Relaxed surfaces of ZnTiO3 (R-3)

Miller indices refer to the conventional cell with roughly a = 5.1 Å, c = 14.1 Å. A slab's termination, or an adsorbate's site, needn't be the most stable one. Unless it was free, the lattice is the bulk crystal's, which may come from another functional.

A (01-12) slab with CO added as an adsorbate (1 C, 25 O, 8 Ti and 8 Zn atoms), relaxed in r2SCAN with the first 12 atoms held:
42
Lattice="5.0711 5.4735 0 -5.0711 5.4735 0 0 0 20.8258" pbc="T T F"
O -0.703 3.155 6.181
O -0.704 8.628 6.182
O -1.586 5.95 6.294
O 3.485 5.951 6.294
Zn -2.367 4.061 6.589
Zn 2.703 4.063 6.588
Ti -0.184 1.511 6.726
Ti -0.185 6.983 6.725
O -3.993 5.407 7.116
O 1.078 5.407 7.116
O 1.612 2.496 7.274
O 1.612 7.969 7.272
Zn 0.087 3.963 8.046
Ti -2.64 6.48 8.018
Ti 2.434 6.481 8.015
Zn 0.074 9.441 8.018
O -0.862 1.722 8.45
O -0.862 7.197 8.448
O -1.772 4.569 8.587
O 3.293 4.569 8.592
O -3.311 6.376 9.733
O 1.767 6.375 9.737
O 0.837 3.761 9.907
O 0.858 9.234 9.868
Zn -0.089 1.526 10.306
Ti -2.426 4.465 10.302
Ti 2.601 4.46 10.295
Zn -0.078 6.988 10.292
O -1.614 2.975 11.064
O -1.619 8.462 11.05
O 3.98 5.545 11.207
O -1.09 5.561 11.185
Ti 0.175 9.449 11.584
Ti 0.17 3.966 11.693
Zn -2.693 6.886 11.709
Zn 2.358 6.882 11.728
O -3.482 4.991 12.04
O 1.576 5.006 12.068
O 0.698 7.807 12.146
O 0.724 2.312 12.163
C -0.943 4.191 13.82
O -1.463 4.255 14.812

A (01-12) slab with CO added as an adsorbate (1 C, 25 O, 8 Ti and 8 Zn atoms), relaxed in r2SCAN with the first 12 atoms held:
42
Lattice="5.0711 5.4735 0 -5.0711 5.4735 0 0 0 20.8258" pbc="T T F"
O -0.703 3.155 6.181
O -0.704 8.628 6.182
O -1.586 5.95 6.294
O 3.485 5.951 6.294
Zn -2.367 4.061 6.589
Zn 2.703 4.063 6.588
Ti -0.184 1.511 6.726
Ti -0.185 6.983 6.725
O -3.993 5.407 7.116
O 1.078 5.407 7.116
O 1.612 2.496 7.274
O 1.612 7.969 7.272
Zn 0.088 3.965 8.044
Ti -2.639 6.48 8.019
Ti 2.434 6.481 8.016
Zn 0.075 9.442 8.019
O -0.863 1.721 8.449
O -0.861 7.195 8.448
O -1.772 4.569 8.585
O 3.293 4.568 8.591
O -3.312 6.375 9.733
O 1.767 6.374 9.738
O 0.841 3.758 9.904
O 0.86 9.231 9.867
Zn -0.089 1.529 10.305
Ti -2.423 4.463 10.302
Ti 2.602 4.46 10.294
Zn -0.078 6.993 10.294
O -1.619 8.461 11.046
O -1.612 2.972 11.059
O 3.984 5.543 11.207
O -1.087 5.558 11.184
Ti 0.176 9.452 11.582
Ti 0.172 3.965 11.694
Zn -2.696 6.885 11.707
Zn 2.356 6.883 11.728
O -3.478 4.989 12.038
O 1.579 5.003 12.068
O 0.694 7.804 12.143
O 0.721 2.31 12.162
C -0.948 4.25 13.804
O -1.475 4.377 14.787

A (01-12) slab with CO added as an adsorbate (1 C, 25 O, 8 Ti and 8 Zn atoms), relaxed in r2SCAN with the first 12 atoms held:
42
Lattice="5.0711 5.4735 0 -5.0711 5.4735 0 0 0 20.8258" pbc="T T F"
O -0.703 3.155 6.181
O -0.704 8.628 6.182
O -1.586 5.95 6.294
O 3.485 5.951 6.294
Zn -2.367 4.061 6.589
Zn 2.703 4.063 6.588
Ti -0.184 1.511 6.726
Ti -0.185 6.983 6.725
O -3.993 5.407 7.116
O 1.078 5.407 7.116
O 1.612 2.496 7.274
O 1.612 7.969 7.272
Zn 0.078 3.965 8.015
Ti -2.637 6.481 8.023
Ti 2.431 6.48 8.026
Zn 0.072 9.439 8.013
O -0.863 1.726 8.446
O -0.857 7.187 8.455
O -1.773 4.576 8.586
O 3.294 4.573 8.59
O -3.315 6.378 9.737
O 1.784 6.372 9.749
O 0.849 3.752 9.873
O 0.856 9.219 9.86
Zn -0.108 1.519 10.292
Ti -2.441 4.463 10.299
Ti 2.63 4.493 10.311
Zn -0.063 6.968 10.31
O -1.623 2.976 11.025
O -1.642 8.459 11.06
O -1.085 5.532 11.207
O 4.012 5.521 11.194
Ti 0.171 3.974 11.581
Ti 0.174 9.429 11.572
Zn -2.739 6.897 11.717
Zn 2.381 6.914 11.895
O -3.497 4.988 12.033
O 1.575 4.992 12.04
O 0.663 7.78 12.135
O 0.655 2.319 12.171
C 3.511 6.78 13.751
O 4.08 6.466 14.666

A (01-12) slab with H2O added as an adsorbate (2 H, 25 O, 8 Ti and 8 Zn atoms), relaxed in r2SCAN with the first 12 atoms held:
43
Lattice="5.0711 5.4735 0 -5.0711 5.4735 0 0 0 20.8258" pbc="T T F"
O -0.703 3.155 6.181
O -0.704 8.628 6.182
O -1.586 5.95 6.294
O 3.485 5.951 6.294
Zn -2.367 4.061 6.589
Zn 2.703 4.063 6.588
Ti -0.184 1.511 6.726
Ti -0.185 6.983 6.725
O -3.993 5.407 7.116
O 1.078 5.407 7.116
O 1.612 2.496 7.274
O 1.612 7.969 7.272
Ti -2.64 6.482 8.018
Ti 2.436 6.478 8.016
Zn 0.066 9.448 8.022
Zn 0.11 3.958 8.066
O -0.863 1.719 8.444
O -0.865 7.201 8.447
O -1.758 4.569 8.563
O 3.284 4.563 8.6
O -3.308 6.371 9.741
O 1.763 6.369 9.738
O 0.834 3.742 9.945
O 0.872 9.256 9.871
Zn -0.087 1.563 10.304
Ti 2.583 4.447 10.308
Ti -2.388 4.456 10.271
Zn -0.077 6.997 10.288
O -1.602 2.95 10.999
O -1.082 5.559 11.15
O -1.601 8.464 11.061
O 4.008 5.542 11.209
Ti 0.194 9.461 11.579
Zn -2.696 6.891 11.702
Zn 2.367 6.877 11.701
Ti 0.153 3.977 11.794
O -3.41 4.95 12.111
O 1.591 5.003 12.07
O 0.713 7.816 12.137
O 0.73 2.317 12.203
H -2.087 4.454 13.104
O -1.189 4.227 13.484
H -1.299 3.458 14.051

A (01-12) slab with H2O added as an adsorbate (2 H, 25 O, 8 Ti and 8 Zn atoms), relaxed in r2SCAN with the first 12 atoms held:
43
Lattice="5.0711 5.4735 0 -5.0711 5.4735 0 0 0 20.8258" pbc="T T F"
O -0.703 3.155 6.181
O -0.704 8.628 6.182
O -1.586 5.95 6.294
O 3.485 5.951 6.294
Zn -2.367 4.061 6.589
Zn 2.703 4.063 6.588
Ti -0.184 1.511 6.726
Ti -0.185 6.983 6.725
O -3.993 5.407 7.116
O 1.078 5.407 7.116
O 1.612 2.496 7.274
O 1.612 7.969 7.272
Zn 0.079 3.966 8.017
Ti -2.637 6.482 8.028
Ti 2.431 6.48 8.022
Zn 0.078 9.438 8.01
O -0.865 1.732 8.442
O -0.854 7.186 8.458
O -1.772 4.577 8.594
O 3.301 4.568 8.586
O -3.32 6.391 9.742
O 1.788 6.355 9.74
O 0.852 3.748 9.891
O 0.863 9.206 9.86
Zn -0.12 1.538 10.281
Ti -2.435 4.449 10.31
Ti 2.649 4.525 10.31
Zn -0.033 6.978 10.31
O -1.612 2.975 11.034
O -1.646 8.472 11.074
O -1.064 5.531 11.2
O 4.036 5.516 11.174
Ti 0.18 4.014 11.579
Ti 0.175 9.432 11.567
Zn -2.74 6.913 11.702
O -3.491 5.001 12.024
Zn 2.386 6.92 12.032
O 1.584 5.012 12.058
O 0.659 7.786 12.141
O 0.652 2.33 12.224
H -0.513 1.787 13.155
O -1.411 1.623 13.607
H 3.743 6.315 14.157

A (01-12) slab with H2O added as an adsorbate (2 H, 25 O, 8 Ti and 8 Zn atoms), relaxed in r2SCAN with the first 12 atoms held:
43
Lattice="5.0711 5.4735 0 -5.0711 5.4735 0 0 0 20.8258" pbc="T T F"
O -0.703 3.155 6.181
O -0.704 8.628 6.182
O -1.586 5.95 6.294
O 3.485 5.951 6.294
Zn -2.367 4.061 6.589
Zn 2.703 4.063 6.588
Ti -0.184 1.511 6.726
Ti -0.185 6.983 6.725
O -3.993 5.407 7.116
O 1.078 5.407 7.116
O 1.612 2.496 7.274
O 1.612 7.969 7.272
Zn 0.048 3.989 8.031
Ti -2.626 6.471 8.018
Ti 2.425 6.478 8.017
Zn 0.082 9.441 8.031
O -0.873 1.746 8.438
O -0.867 7.2 8.44
O -1.801 4.585 8.605
O 3.301 4.577 8.607
O -3.315 6.392 9.749
O 1.798 6.389 9.749
O 0.88 3.749 9.886
O 0.832 9.156 9.864
Zn -0.082 1.54 10.226
Ti -2.63 4.411 10.291
Ti 2.711 4.509 10.348
Zn -0.011 7.214 10.289
O -1.571 3.03 11.093
O -1 5.623 11.139
O -1.569 8.499 11.142
O 4.019 5.628 11.219
Ti 0.111 4.17 11.49
Zn -2.609 6.889 11.676
Zn 2.398 6.917 11.74
O 1.589 5.01 12.028
O -3.436 5.055 11.999
Ti 0.091 9.509 12.114
O 0.79 7.858 12.227
O 0.766 2.352 12.269
H 0.252 1.752 12.82
O -0.555 9.897 13.784
H -0.411 9.298 14.521

A (01-12) slab (24 O, 8 Ti and 8 Zn atoms), relaxed in r2SCAN with the first 12 atoms held:
40
Lattice="5.0711 5.4735 0 -5.0711 5.4735 0 0 0 20.8258" pbc="T T F"
O -0.703 3.155 6.181
O -0.704 8.628 6.182
O -1.586 5.95 6.294
O 3.485 5.951 6.294
Zn -2.367 4.061 6.589
Zn 2.703 4.063 6.588
Ti -0.184 1.511 6.726
Ti -0.185 6.983 6.725
O -3.993 5.407 7.116
O 1.078 5.407 7.116
O 1.612 2.496 7.274
O 1.612 7.969 7.272
Zn 0.077 3.966 8.021
Ti -2.638 6.48 8.02
Ti 2.433 6.481 8.02
Zn 0.076 9.439 8.019
O -0.86 1.72 8.451
O -0.86 7.192 8.451
O -1.775 4.571 8.591
O 3.296 4.572 8.591
O -3.306 6.377 9.736
O 1.764 6.377 9.735
O 0.849 3.757 9.875
O 0.849 9.232 9.874
Zn -0.087 1.509 10.305
Ti -2.444 4.468 10.305
Ti 2.626 4.469 10.305
Zn -0.087 6.983 10.305
O -1.624 2.981 11.054
O -1.624 8.454 11.054
O -1.089 5.543 11.211
O 3.982 5.543 11.211
Ti 0.173 3.966 11.6
Ti 0.174 9.44 11.599
Zn -2.713 6.887 11.737
Zn 2.358 6.886 11.737
O -3.497 4.998 12.034
O 1.574 4.998 12.034
O 0.693 2.32 12.143
O 0.692 7.794 12.141
